Relaxed structures from a DFT study of atomic H adsorbed on GaN(0001), with three F for every four top Ga atoms

They can include metastable forms and reference structures, such as a clean host or a free molecule. Learned potentials proposed many of the starting structures, and made any amorphous part.

A slab (F9Ga48H10N48, net moment 1 μB), relaxed in r2SCAN+rVV10 with the first 57 atoms held:
115
Lattice="11.0056 0 0 -5.5028 9.5311 0 0 0 28" pbc="T T F"
H 1.827 0.012 5
H -0.903 1.589 5
H 1.827 3.165 5
H 7.33 3.189 5
H 4.599 4.766 5
H 7.33 6.342 5
H 1.827 6.366 5
H -0.903 7.943 5
H 1.827 9.519 5
N 7.339 0.003 6.02
N 4.586 1.589 5.953
N 10.085 1.589 6.02
N 1.836 3.18 6.02
N 7.339 3.174 6.02
N -0.917 4.766 5.953
N 4.582 4.766 6.02
N -3.667 6.357 6.02
N 1.836 6.351 6.02
N -0.921 7.943 6.02
N 4.586 7.943 5.953
N -3.667 9.528 6.02
Ga 3.708 0.068 6.603
Ga 0.917 1.589 6.64
Ga 6.341 1.589 6.603
Ga 3.708 3.109 6.603
Ga -1.795 3.245 6.603
Ga 0.839 4.766 6.603
Ga 6.42 4.766 6.64
Ga -1.795 6.286 6.603
Ga 3.708 6.422 6.603
Ga 0.917 7.943 6.64
Ga 6.341 7.943 6.603
Ga 3.708 9.463 6.603
N 3.668 0 8.559
N 9.171 0 8.559
N 0.917 1.589 8.559
N 6.42 1.589 8.559
N -1.834 3.177 8.559
N 3.668 3.177 8.559
N 0.917 4.766 8.559
N 6.42 4.766 8.559
N -1.834 6.354 8.559
N 3.668 6.354 8.559
N -4.586 7.943 8.559
N 0.917 7.943 8.559
Ga 1.834 0 9.197
Ga 7.337 0 9.197
Ga -0.917 1.589 9.197
Ga 4.586 1.589 9.197
Ga 1.834 3.177 9.197
Ga 7.337 3.177 9.197
Ga -0.917 4.766 9.197
Ga 4.586 4.766 9.197
Ga -3.668 6.354 9.197
Ga 1.834 6.354 9.197
Ga -0.917 7.943 9.197
Ga 4.586 7.943 9.197
N 4.599 1.594 11.132
N 1.834 3.153 11.102
N 7.347 3.18 11.146
N -0.932 4.767 11.131
N 4.575 4.768 11.137
N 1.844 6.331 11.146
N -3.67 6.381 11.129
N -0.89 7.961 11.121
N -3.666 9.517 11.135
N 7.328 0.003 11.169
N 10.068 1.59 11.16
N 4.578 7.941 11.191
Ga 0.91 4.721 11.734
Ga 6.423 4.781 11.736
Ga -1.822 6.389 11.739
Ga 3.676 0.01 11.776
Ga 9.157 0.006 11.838
Ga 0.916 1.576 11.792
Ga 6.415 1.613 11.827
Ga -1.833 3.189 11.832
Ga 3.654 3.161 11.761
Ga 3.665 6.338 11.84
Ga 0.931 7.917 11.8
Ga -4.583 7.956 11.836
N 0.875 4.605 13.639
N 6.41 4.834 13.633
N 3.694 0.032 13.683
N 3.624 3.14 13.678
N -1.801 6.449 13.658
N 0.963 7.84 13.743
N 6.413 1.659 13.802
N -1.827 3.243 13.809
N -4.577 7.961 13.825
N 3.616 9.528 13.818
N 3.65 6.292 13.862
Ga 4.618 4.653 14.317
Ga -0.918 4.891 14.297
Ga -3.587 6.33 14.316
Ga 7.215 0 14.373
Ga 4.564 1.605 14.434
Ga 1.752 6.151 14.381
Ga 4.566 7.928 14.407
Ga -0.885 8.007 14.437
Ga 1.887 3.183 14.501
Ga 7.298 3.305 14.494
Ga 9.889 1.604 14.59
Ga -3.521 9.442 14.577
N 0.85 1.554 15.105
F -0.004 6.041 15.648
F 5.556 3.586 15.687
F 2.397 4.571 15.745
F 8.025 5.017 15.665
F -2.595 8.161 15.738
F 0.281 9.287 15.712
F 3.496 1.568 15.923
F 8.514 1.756 15.874
H 0.914 1.564 16.133
F 4.621 8.054 16.179

A slab (F9Ga48H10N48, net moment 1 μB), relaxed in r2SCAN+rVV10 with the first 57 atoms held:
115
Lattice="11.0056 0 0 -5.5028 9.5311 0 0 0 28" pbc="T T F"
H 1.827 0.012 5
H -0.903 1.589 5
H 1.827 3.165 5
H 7.33 3.189 5
H 4.599 4.766 5
H 7.33 6.342 5
H 1.827 6.366 5
H -0.903 7.943 5
H 1.827 9.519 5
N 7.339 0.003 6.02
N 4.586 1.589 5.953
N 10.085 1.589 6.02
N 1.836 3.18 6.02
N 7.339 3.174 6.02
N -0.917 4.766 5.953
N 4.582 4.766 6.02
N -3.667 6.357 6.02
N 1.836 6.351 6.02
N -0.921 7.943 6.02
N 4.586 7.943 5.953
N -3.667 9.528 6.02
Ga 3.708 0.068 6.603
Ga 0.917 1.589 6.64
Ga 6.341 1.589 6.603
Ga 3.708 3.109 6.603
Ga -1.795 3.245 6.603
Ga 0.839 4.766 6.603
Ga 6.42 4.766 6.64
Ga -1.795 6.286 6.603
Ga 3.708 6.422 6.603
Ga 0.917 7.943 6.64
Ga 6.341 7.943 6.603
Ga 3.708 9.463 6.603
N 3.668 0 8.559
N 9.171 0 8.559
N 0.917 1.589 8.559
N 6.42 1.589 8.559
N -1.834 3.177 8.559
N 3.668 3.177 8.559
N 0.917 4.766 8.559
N 6.42 4.766 8.559
N -1.834 6.354 8.559
N 3.668 6.354 8.559
N -4.586 7.943 8.559
N 0.917 7.943 8.559
Ga 1.834 0 9.197
Ga 7.337 0 9.197
Ga -0.917 1.589 9.197
Ga 4.586 1.589 9.197
Ga 1.834 3.177 9.197
Ga 7.337 3.177 9.197
Ga -0.917 4.766 9.197
Ga 4.586 4.766 9.197
Ga -3.668 6.354 9.197
Ga 1.834 6.354 9.197
Ga -0.917 7.943 9.197
Ga 4.586 7.943 9.197
N 1.825 0.002 11.149
N 4.609 1.577 11.136
N 1.839 3.152 11.118
N 7.338 3.178 11.138
N -0.946 4.761 11.125
N 4.559 4.77 11.123
N -3.664 6.375 11.118
N 1.835 6.357 11.138
N -0.89 7.955 11.134
N -0.92 1.601 11.175
N 4.581 7.931 11.176
N 1.849 9.529 11.168
Ga 3.677 3.156 11.744
Ga 0.901 4.748 11.696
Ga 6.404 4.783 11.702
Ga -1.825 6.375 11.743
Ga 3.665 0 11.784
Ga 9.189 0 11.839
Ga 0.92 1.587 11.829
Ga 6.438 1.593 11.815
Ga 9.155 3.191 11.84
Ga 3.652 6.341 11.84
Ga -4.583 7.944 11.822
Ga 0.937 7.938 11.821
N 0.85 4.693 13.579
N 6.353 4.839 13.583
N 3.693 -0.001 13.711
N 3.683 3.115 13.678
N -1.82 6.418 13.676
N 9.217 0.001 13.807
N 0.934 1.614 13.793
N 6.466 1.624 13.787
N 9.11 3.24 13.839
N 3.608 6.29 13.838
N -4.569 7.918 13.789
N 0.965 7.907 13.792
Ga 4.62 1.577 14.321
Ga 1.863 3.234 14.273
Ga 4.579 4.677 14.349
Ga -0.925 4.855 14.348
Ga 7.367 6.3 14.273
Ga -0.882 7.954 14.321
Ga 7.376 0.001 14.41
Ga -0.914 1.633 14.431
Ga 7.223 3.34 14.398
Ga 1.722 6.189 14.4
Ga 4.589 7.899 14.427
Ga 1.852 -0.001 14.526
F 5.569 3.625 15.668
F 2.431 4.423 15.668
F 7.938 5.121 15.671
F 0.063 5.905 15.667
F 7.27 0.008 16.167
F 4.493 1.145 16.165
F -0.757 1.958 16.159
F 4.744 7.577 16.157
F -1.004 8.389 16.169
H -0.995 9.528 16.281

A slab (F9Ga48H10N48, net moment 1 μB), relaxed in r2SCAN+rVV10 with the first 57 atoms held:
115
Lattice="11.0056 0 0 -5.5028 9.5311 0 0 0 28" pbc="T T F"
H 1.827 0.012 5
H -0.903 1.589 5
H 1.827 3.165 5
H 7.33 3.189 5
H 4.599 4.766 5
H 7.33 6.342 5
H 1.827 6.366 5
H -0.903 7.943 5
H 1.827 9.519 5
N 7.339 0.003 6.02
N 4.586 1.589 5.953
N 10.085 1.589 6.02
N 1.836 3.18 6.02
N 7.339 3.174 6.02
N -0.917 4.766 5.953
N 4.582 4.766 6.02
N -3.667 6.357 6.02
N 1.836 6.351 6.02
N -0.921 7.943 6.02
N 4.586 7.943 5.953
N -3.667 9.528 6.02
Ga 3.708 0.068 6.603
Ga 0.917 1.589 6.64
Ga 6.341 1.589 6.603
Ga 3.708 3.109 6.603
Ga -1.795 3.245 6.603
Ga 0.839 4.766 6.603
Ga 6.42 4.766 6.64
Ga -1.795 6.286 6.603
Ga 3.708 6.422 6.603
Ga 0.917 7.943 6.64
Ga 6.341 7.943 6.603
Ga 3.708 9.463 6.603
N 3.668 0 8.559
N 9.171 0 8.559
N 0.917 1.589 8.559
N 6.42 1.589 8.559
N -1.834 3.177 8.559
N 3.668 3.177 8.559
N 0.917 4.766 8.559
N 6.42 4.766 8.559
N -1.834 6.354 8.559
N 3.668 6.354 8.559
N -4.586 7.943 8.559
N 0.917 7.943 8.559
Ga 1.834 0 9.197
Ga 7.337 0 9.197
Ga -0.917 1.589 9.197
Ga 4.586 1.589 9.197
Ga 1.834 3.177 9.197
Ga 7.337 3.177 9.197
Ga -0.917 4.766 9.197
Ga 4.586 4.766 9.197
Ga -3.668 6.354 9.197
Ga 1.834 6.354 9.197
Ga -0.917 7.943 9.197
Ga 4.586 7.943 9.197
N 1.86 0.004 11.143
N 4.599 1.587 11.127
N 10.064 1.582 11.123
N 1.813 3.18 11.111
N 7.316 3.189 11.145
N -0.926 4.768 11.149
N 4.601 4.771 11.117
N 4.608 7.956 11.146
N 1.837 6.338 11.158
N 7.326 6.36 11.157
N -0.9 7.941 11.161
N 1.825 9.511 11.159
Ga 0.897 1.588 11.725
Ga 3.661 3.184 11.702
Ga 3.702 0.011 11.8
Ga 6.425 1.586 11.8
Ga 9.149 3.173 11.771
Ga 0.903 4.748 11.791
Ga 6.409 4.781 11.841
Ga -1.849 6.362 11.806
Ga 3.698 6.356 11.76
Ga 0.93 7.917 11.842
Ga -4.565 7.96 11.83
Ga 3.663 9.523 11.807
N 0.858 1.604 13.629
N 3.613 3.184 13.585
N 9.118 3.169 13.704
N -1.842 6.36 13.744
N 3.748 6.356 13.679
N 3.75 0.038 13.776
N 6.422 1.573 13.752
N 0.886 4.699 13.794
N 6.373 4.787 13.811
N 0.969 7.847 13.834
N -4.526 8.035 13.812
N 3.658 9.521 13.753
Ga 1.902 0.146 14.275
Ga 10.06 1.591 14.332
Ga 1.863 3.089 14.323
Ga -0.971 4.752 14.292
Ga 1.955 6.22 14.307
Ga 4.584 1.716 14.364
Ga 7.283 3.183 14.365
Ga 4.501 4.683 14.403
Ga -0.898 7.921 14.411
Ga 4.616 7.955 14.376
Ga 1.837 9.505 14.416
Ga -3.672 6.393 14.569
F 2.5 1.672 15.608
F 2.838 4.927 15.63
F 5.085 3.073 15.673
F -0.628 1.762 16.06
F -1.246 4.587 16.139
F 4.54 7.681 16.116
F 7.212 0.133 16.158
F 7.804 3.386 16.199
F -1.089 7.932 16.16
H -2.24 3.912 16.287

A slab (F9Ga48H10N48, net moment 1 μB), relaxed in r2SCAN+rVV10 with the first 57 atoms held:
115
Lattice="11.0056 0 0 -5.5028 9.5311 0 0 0 28" pbc="T T F"
H 1.827 0.012 5
H -0.903 1.589 5
H 1.827 3.165 5
H 7.33 3.189 5
H 4.599 4.766 5
H 7.33 6.342 5
H 1.827 6.366 5
H -0.903 7.943 5
H 1.827 9.519 5
N 7.339 0.003 6.02
N 4.586 1.589 5.953
N 10.085 1.589 6.02
N 1.836 3.18 6.02
N 7.339 3.174 6.02
N -0.917 4.766 5.953
N 4.582 4.766 6.02
N -3.667 6.357 6.02
N 1.836 6.351 6.02
N -0.921 7.943 6.02
N 4.586 7.943 5.953
N -3.667 9.528 6.02
Ga 3.708 0.068 6.603
Ga 0.917 1.589 6.64
Ga 6.341 1.589 6.603
Ga 3.708 3.109 6.603
Ga -1.795 3.245 6.603
Ga 0.839 4.766 6.603
Ga 6.42 4.766 6.64
Ga -1.795 6.286 6.603
Ga 3.708 6.422 6.603
Ga 0.917 7.943 6.64
Ga 6.341 7.943 6.603
Ga 3.708 9.463 6.603
N 3.668 0 8.559
N 9.171 0 8.559
N 0.917 1.589 8.559
N 6.42 1.589 8.559
N -1.834 3.177 8.559
N 3.668 3.177 8.559
N 0.917 4.766 8.559
N 6.42 4.766 8.559
N -1.834 6.354 8.559
N 3.668 6.354 8.559
N -4.586 7.943 8.559
N 0.917 7.943 8.559
Ga 1.834 0 9.197
Ga 7.337 0 9.197
Ga -0.917 1.589 9.197
Ga 4.586 1.589 9.197
Ga 1.834 3.177 9.197
Ga 7.337 3.177 9.197
Ga -0.917 4.766 9.197
Ga 4.586 4.766 9.197
Ga -3.668 6.354 9.197
Ga 1.834 6.354 9.197
Ga -0.917 7.943 9.197
Ga 4.586 7.943 9.197
N 1.833 0.01 11.11
N 4.58 1.598 11.125
N 1.862 3.172 11.128
N -0.927 4.738 11.149
N 4.59 4.778 11.135
N -3.666 6.349 11.143
N 1.806 6.349 11.13
N -0.909 7.933 11.142
N 4.606 7.975 11.137
N -0.92 1.6 11.168
N 7.307 3.181 11.164
N 1.851 9.504 11.165
Ga 3.659 6.384 11.71
Ga 3.664 0.005 11.782
Ga 9.193 0.009 11.845
Ga 0.942 1.594 11.779
Ga 6.396 1.554 11.762
Ga 3.69 3.186 11.818
Ga 9.137 3.171 11.823
Ga 0.918 4.731 11.769
Ga 6.401 4.791 11.819
Ga -1.826 6.342 11.789
Ga 0.905 7.926 11.831
Ga -4.553 7.962 11.778
N 3.633 6.464 13.597
N 6.357 1.487 13.687
N 1.004 1.603 13.684
N 0.927 4.685 13.706
N -1.826 6.292 13.709
N -4.488 7.991 13.705
N 3.738 3.225 13.759
N 9.046 3.152 13.82
N 6.37 4.82 13.819
N 0.91 7.891 13.811
N 9.226 0.022 13.864
Ga 7.148 3.131 14.272
Ga 1.852 6.251 14.306
Ga 4.695 7.922 14.346
Ga -0.781 1.643 14.44
Ga 1.903 3.16 14.445
Ga -0.862 4.705 14.403
Ga 4.489 4.945 14.422
Ga -3.648 6.394 14.392
Ga 1.844 9.498 14.369
Ga 1.775 0.047 14.544
Ga 4.619 1.701 14.586
Ga -0.875 7.723 14.592
N -1.774 9.466 15.101
F -0.257 3.135 15.694
F 2.772 5.142 15.653
F -0.207 6.282 15.742
F 5.092 6.583 15.685
F 0.285 0.142 15.755
F 5.725 2.855 15.76
F 2.505 2.262 15.933
F -3.11 6.837 16.049
F 7.157 0.036 16.136
H -1.823 9.485 16.13
